Relaxed surfaces of MgCdCo8B8 (P21/m)

Miller indices refer to the conventional cell with roughly a = 6.5 Å, b = 3.0 Å, c = 17.1 Å, beta = 87.8°. A slab's termination, or an adsorbate's site, needn't be the most stable one. Unless it was free, the lattice is the bulk crystal's, which may come from another functional.

A (001) slab (16 B, 2 Cd, 16 Co and 2 Mg atoms), relaxed in RPBE:
36
Lattice="3.0631 0 0 0 6.5371 0 0 0 29.7397" pbc="T T F"
Cd 2.297 4.068 7.127
Mg 2.297 0.555 7.877
Co 0.766 2.567 8.85
Co 0.766 5.213 9.515
B 2.297 3.669 9.685
B 0.766 0.728 9.84
B 2.297 6.376 10.37
B 0.766 3.433 10.672
Co 2.297 1.871 10.759
Co 2.297 4.606 11.558
Co 0.766 0.156 11.894
Co 0.766 2.813 12.679
B 2.297 1.341 12.811
B 0.766 4.886 13.011
B 2.297 4.03 13.58
B 0.766 1.029 13.788
Co 2.297 6.098 13.914
Co 2.297 2.229 14.71
Co 0.766 4.309 15.029
Co 0.766 0.439 15.825
B 2.297 5.508 15.952
B 0.766 2.507 16.159
B 2.297 1.651 16.728
B 0.766 5.196 16.929
Co 2.297 3.724 17.061
Co 2.297 6.382 17.846
Co 0.766 1.932 18.182
Co 0.766 4.666 18.981
B 2.297 3.105 19.068
B 0.766 0.161 19.37
B 2.297 5.809 19.9
B 0.766 2.868 20.055
Co 2.297 1.324 20.225
Co 2.297 3.97 20.89
Mg 0.766 5.982 21.862
Cd 0.766 2.469 22.612

A (001) slab with C added as an adsorbate (32 B, 1 C, 4 Cd, 32 Co and 4 Mg atoms), relaxed in RPBE with the first 36 atoms held:
73
Lattice="6.1263 0 0 0 6.5371 0 0 0 29.7397" pbc="T T F"
Cd 2.297 4.068 5.877
Cd 5.36 4.068 5.877
Mg 2.297 0.555 6.627
Mg 5.36 0.555 6.627
Co 0.766 2.567 7.6
Co 3.829 2.567 7.6
Co 0.766 5.213 8.265
Co 3.829 5.213 8.265
B 2.297 3.669 8.435
B 5.36 3.669 8.435
B 0.766 0.728 8.59
B 3.829 0.728 8.59
B 2.297 6.376 9.12
B 5.36 6.376 9.12
B 0.766 3.433 9.422
B 3.829 3.433 9.422
Co 2.297 1.871 9.509
Co 5.36 1.871 9.509
Co 2.297 4.606 10.308
Co 5.36 4.606 10.308
Co 0.766 0.156 10.644
Co 3.829 0.156 10.644
Co 0.766 2.813 11.429
Co 3.829 2.813 11.429
B 2.297 1.341 11.561
B 5.36 1.341 11.561
B 0.766 4.886 11.761
B 3.829 4.886 11.761
B 2.297 4.03 12.33
B 5.36 4.03 12.33
B 0.766 1.029 12.538
B 3.829 1.029 12.538
Co 2.297 6.098 12.664
Co 5.36 6.098 12.664
Co 2.297 2.229 13.46
Co 5.36 2.229 13.46
Co 0.766 4.309 13.78
Co 3.829 4.308 13.779
Co 0.766 0.446 14.583
Co 3.829 0.44 14.58
B 2.297 5.505 14.698
B 5.361 5.505 14.698
B 0.766 2.513 14.915
B 3.829 2.511 14.899
B 2.294 1.657 15.477
B 5.364 1.657 15.477
B 0.766 5.193 15.676
B 3.829 5.194 15.673
Co 2.295 3.726 15.816
Co 5.362 3.726 15.816
Co 2.291 6.384 16.592
Co 5.367 6.384 16.592
Co 3.829 1.921 16.909
Co 0.766 1.957 16.961
Co 0.766 4.662 17.748
Co 3.829 4.657 17.732
B 2.293 3.12 17.827
B 5.365 3.12 17.827
B 0.766 0.174 18.102
B 3.829 0.162 18.087
B 2.313 5.826 18.623
B 5.345 5.826 18.623
B 3.829 2.835 18.759
B 0.766 2.86 18.909
Co 2.313 1.329 18.967
Co 5.345 1.329 18.967
Co 2.346 3.998 19.687
Co 5.312 3.998 19.687
C 0.766 3.689 20.511
Mg 0.766 6.033 20.576
Mg 3.829 6.058 20.61
Cd 3.829 2.36 21.433
Cd 0.766 1.978 22.176

A (001) slab with C added as an adsorbate (32 B, 1 C, 4 Cd, 32 Co and 4 Mg atoms), relaxed in RPBE with the first 36 atoms held:
73
Lattice="6.1263 0 0 0 6.5371 0 0 0 29.7397" pbc="T T F"
Cd 2.297 4.068 5.877
Cd 5.36 4.068 5.877
Mg 2.297 0.555 6.627
Mg 5.36 0.555 6.627
Co 0.766 2.567 7.6
Co 3.829 2.567 7.6
Co 0.766 5.213 8.265
Co 3.829 5.213 8.265
B 2.297 3.669 8.435
B 5.36 3.669 8.435
B 0.766 0.728 8.59
B 3.829 0.728 8.59
B 2.297 6.376 9.12
B 5.36 6.376 9.12
B 0.766 3.433 9.422
B 3.829 3.433 9.422
Co 2.297 1.871 9.509
Co 5.36 1.871 9.509
Co 2.297 4.606 10.308
Co 5.36 4.606 10.308
Co 0.766 0.156 10.644
Co 3.829 0.156 10.644
Co 0.766 2.813 11.429
Co 3.829 2.813 11.429
B 2.297 1.341 11.561
B 5.36 1.341 11.561
B 0.766 4.886 11.761
B 3.829 4.886 11.761
B 2.297 4.03 12.33
B 5.36 4.03 12.33
B 0.766 1.029 12.538
B 3.829 1.029 12.538
Co 2.297 6.098 12.664
Co 5.36 6.098 12.664
Co 2.297 2.229 13.46
Co 5.36 2.229 13.46
Co 0.768 4.308 13.779
Co 3.826 4.308 13.779
Co 0.764 0.436 14.579
Co 3.83 0.436 14.579
B 2.297 5.506 14.704
B 5.36 5.502 14.7
B 0.765 2.506 14.905
B 3.83 2.506 14.905
B 2.297 1.648 15.481
B 5.36 1.648 15.468
B 0.77 5.191 15.68
B 3.825 5.191 15.68
Co 2.297 3.713 15.815
Co 5.36 3.727 15.808
Co 2.297 6.379 16.605
Co 5.36 6.366 16.603
Co 0.734 1.915 16.922
Co 3.861 1.915 16.922
Co 0.784 4.652 17.733
Co 3.811 4.652 17.733
B 2.297 3.086 17.814
B 5.36 3.083 17.812
B 0.759 0.145 18.125
B 3.835 0.145 18.125
B 5.36 5.764 18.622
B 2.297 5.801 18.677
B 0.776 2.852 18.798
B 3.819 2.852 18.798
Co 2.297 1.303 18.897
Co 5.36 1.292 19.073
Co 5.36 3.927 19.61
Co 2.297 3.964 19.669
Mg 0.723 5.998 20.671
Mg 3.872 5.998 20.671
C 5.36 1.018 21.102
Cd 0.851 2.546 21.445
Cd 3.744 2.546 21.445

A (001) slab (32 B, 4 Cd, 32 Co and 4 Mg atoms), relaxed in RPBE with the first 36 atoms held:
72
Lattice="6.1263 0 0 0 6.5371 0 0 0 29.7397" pbc="T T F"
Cd 2.297 4.068 5.877
Cd 5.36 4.068 5.877
Mg 2.297 0.555 6.627
Mg 5.36 0.555 6.627
Co 0.766 2.567 7.6
Co 3.829 2.567 7.6
Co 0.766 5.213 8.265
Co 3.829 5.213 8.265
B 2.297 3.669 8.435
B 5.36 3.669 8.435
B 0.766 0.728 8.59
B 3.829 0.728 8.59
B 2.297 6.376 9.12
B 5.36 6.376 9.12
B 0.766 3.433 9.422
B 3.829 3.433 9.422
Co 2.297 1.871 9.509
Co 5.36 1.871 9.509
Co 2.297 4.606 10.308
Co 5.36 4.606 10.308
Co 0.766 0.156 10.644
Co 3.829 0.156 10.644
Co 0.766 2.813 11.429
Co 3.829 2.813 11.429
B 2.297 1.341 11.561
B 5.36 1.341 11.561
B 0.766 4.886 11.761
B 3.829 4.886 11.761
B 2.297 4.03 12.33
B 5.36 4.03 12.33
B 0.766 1.029 12.538
B 3.829 1.029 12.538
Co 2.297 6.098 12.664
Co 5.36 6.098 12.664
Co 2.297 2.229 13.46
Co 5.36 2.229 13.46
Co 0.766 4.305 13.779
Co 3.829 4.305 13.779
Co 0.766 0.434 14.577
Co 3.829 0.434 14.577
B 2.297 5.502 14.702
B 5.36 5.502 14.702
B 0.766 2.501 14.909
B 3.829 2.501 14.909
B 2.297 1.643 15.477
B 5.361 1.643 15.477
B 0.766 5.187 15.679
B 3.829 5.188 15.68
Co 2.297 3.716 15.811
Co 5.36 3.716 15.811
Co 2.297 6.37 16.599
Co 5.36 6.37 16.599
Co 0.766 1.918 16.931
Co 3.829 1.917 16.929
Co 0.766 4.65 17.733
Co 3.829 4.651 17.734
B 2.297 3.089 17.817
B 5.361 3.089 17.817
B 0.766 0.146 18.121
B 3.829 0.146 18.12
B 2.297 5.793 18.65
B 5.361 5.793 18.65
B 0.766 2.852 18.807
B 3.829 2.851 18.803
Co 2.299 1.308 18.975
Co 5.359 1.308 18.975
Co 2.297 3.95 19.639
Co 5.36 3.95 19.639
Mg 0.766 5.961 20.616
Mg 3.829 5.967 20.613
Cd 0.766 2.444 21.354
Cd 3.829 2.462 21.368

A (001) slab with O added as an adsorbate (32 B, 4 Cd, 32 Co, 4 Mg and 1 O atoms), relaxed in RPBE with the first 36 atoms held:
73
Lattice="6.1263 0 0 0 6.5371 0 0 0 29.7397" pbc="T T F"
Cd 2.297 4.068 5.877
Cd 5.36 4.068 5.877
Mg 2.297 0.555 6.627
Mg 5.36 0.555 6.627
Co 0.766 2.567 7.6
Co 3.829 2.567 7.6
Co 0.766 5.213 8.265
Co 3.829 5.213 8.265
B 2.297 3.669 8.435
B 5.36 3.669 8.435
B 0.766 0.728 8.59
B 3.829 0.728 8.59
B 2.297 6.376 9.12
B 5.36 6.376 9.12
B 0.766 3.433 9.422
B 3.829 3.433 9.422
Co 2.297 1.871 9.509
Co 5.36 1.871 9.509
Co 2.297 4.606 10.308
Co 5.36 4.606 10.308
Co 0.766 0.156 10.644
Co 3.829 0.156 10.644
Co 0.766 2.813 11.429
Co 3.829 2.813 11.429
B 2.297 1.341 11.561
B 5.36 1.341 11.561
B 0.766 4.886 11.761
B 3.829 4.886 11.761
B 2.297 4.03 12.33
B 5.36 4.03 12.33
B 0.766 1.029 12.538
B 3.829 1.029 12.538
Co 2.297 6.098 12.664
Co 5.36 6.098 12.664
Co 2.297 2.229 13.46
Co 5.36 2.229 13.46
Co 0.767 4.307 13.779
Co 3.827 4.307 13.779
Co 0.764 0.438 14.577
Co 3.831 0.438 14.577
B 2.297 5.509 14.704
B 5.36 5.503 14.697
B 0.766 2.507 14.907
B 3.829 2.507 14.907
B 2.297 1.648 15.481
B 5.36 1.651 15.471
B 0.77 5.192 15.677
B 3.825 5.192 15.677
Co 2.297 3.718 15.814
Co 5.36 3.726 15.811
Co 2.297 6.382 16.604
Co 5.36 6.374 16.595
Co 0.749 1.922 16.93
Co 3.845 1.922 16.93
Co 0.781 4.655 17.726
Co 3.814 4.655 17.726
B 2.297 3.097 17.829
B 5.36 3.099 17.812
B 0.771 0.154 18.115
B 3.824 0.154 18.115
B 5.36 5.792 18.593
B 2.297 5.81 18.675
B 0.773 2.852 18.806
B 3.821 2.852 18.806
Co 2.297 1.307 18.952
Co 5.36 1.329 19.027
Co 5.36 3.97 19.615
Co 2.297 3.979 19.67
Mg 0.715 6.062 20.627
Mg 3.88 6.062 20.627
O 5.36 0.745 21.202
Cd 0.782 2.693 21.44
Cd 3.812 2.693 21.44

A (001) slab with O added as an adsorbate (32 B, 4 Cd, 32 Co, 4 Mg and 1 O atoms), relaxed in RPBE with the first 36 atoms held:
73
Lattice="6.1263 0 0 0 6.5371 0 0 0 29.7397" pbc="T T F"
Cd 2.297 4.068 5.877
Cd 5.36 4.068 5.877
Mg 2.297 0.555 6.627
Mg 5.36 0.555 6.627
Co 0.766 2.567 7.6
Co 3.829 2.567 7.6
Co 0.766 5.213 8.265
Co 3.829 5.213 8.265
B 2.297 3.669 8.435
B 5.36 3.669 8.435
B 0.766 0.728 8.59
B 3.829 0.728 8.59
B 2.297 6.376 9.12
B 5.36 6.376 9.12
B 0.766 3.433 9.422
B 3.829 3.433 9.422
Co 2.297 1.871 9.509
Co 5.36 1.871 9.509
Co 2.297 4.606 10.308
Co 5.36 4.606 10.308
Co 0.766 0.156 10.644
Co 3.829 0.156 10.644
Co 0.766 2.813 11.429
Co 3.829 2.813 11.429
B 2.297 1.341 11.561
B 5.36 1.341 11.561
B 0.766 4.886 11.761
B 3.829 4.886 11.761
B 2.297 4.03 12.33
B 5.36 4.03 12.33
B 0.766 1.029 12.538
B 3.829 1.029 12.538
Co 2.297 6.098 12.664
Co 5.36 6.098 12.664
Co 2.297 2.229 13.46
Co 5.36 2.229 13.46
Co 0.764 4.308 13.778
Co 3.83 4.308 13.778
Co 0.766 0.439 14.575
Co 3.829 0.439 14.575
B 2.297 5.502 14.696
B 5.36 5.509 14.704
B 0.765 2.505 14.911
B 3.83 2.505 14.911
B 2.297 1.65 15.476
B 5.36 1.646 15.482
B 0.765 5.194 15.677
B 3.83 5.194 15.677
Co 2.297 3.721 15.806
Co 5.36 3.717 15.808
Co 2.297 6.383 16.586
Co 5.36 6.379 16.603
Co 0.773 1.924 16.937
Co 3.822 1.924 16.937
Co 0.769 4.661 17.717
Co 3.826 4.661 17.717
B 2.297 3.116 17.831
B 5.36 3.087 17.8
B 0.765 0.143 18.139
B 3.83 0.143 18.139
B 2.297 5.813 18.592
B 5.36 5.783 18.687
B 0.778 2.874 18.8
B 3.817 2.874 18.8
Co 2.297 1.316 19.005
Co 5.36 1.298 18.977
Co 5.36 3.936 19.602
Co 2.297 3.982 19.685
Mg 0.779 5.979 20.699
Mg 3.816 5.979 20.699
Cd 0.74 2.468 21.375
Cd 3.855 2.468 21.375
O 2.297 5.048 21.464
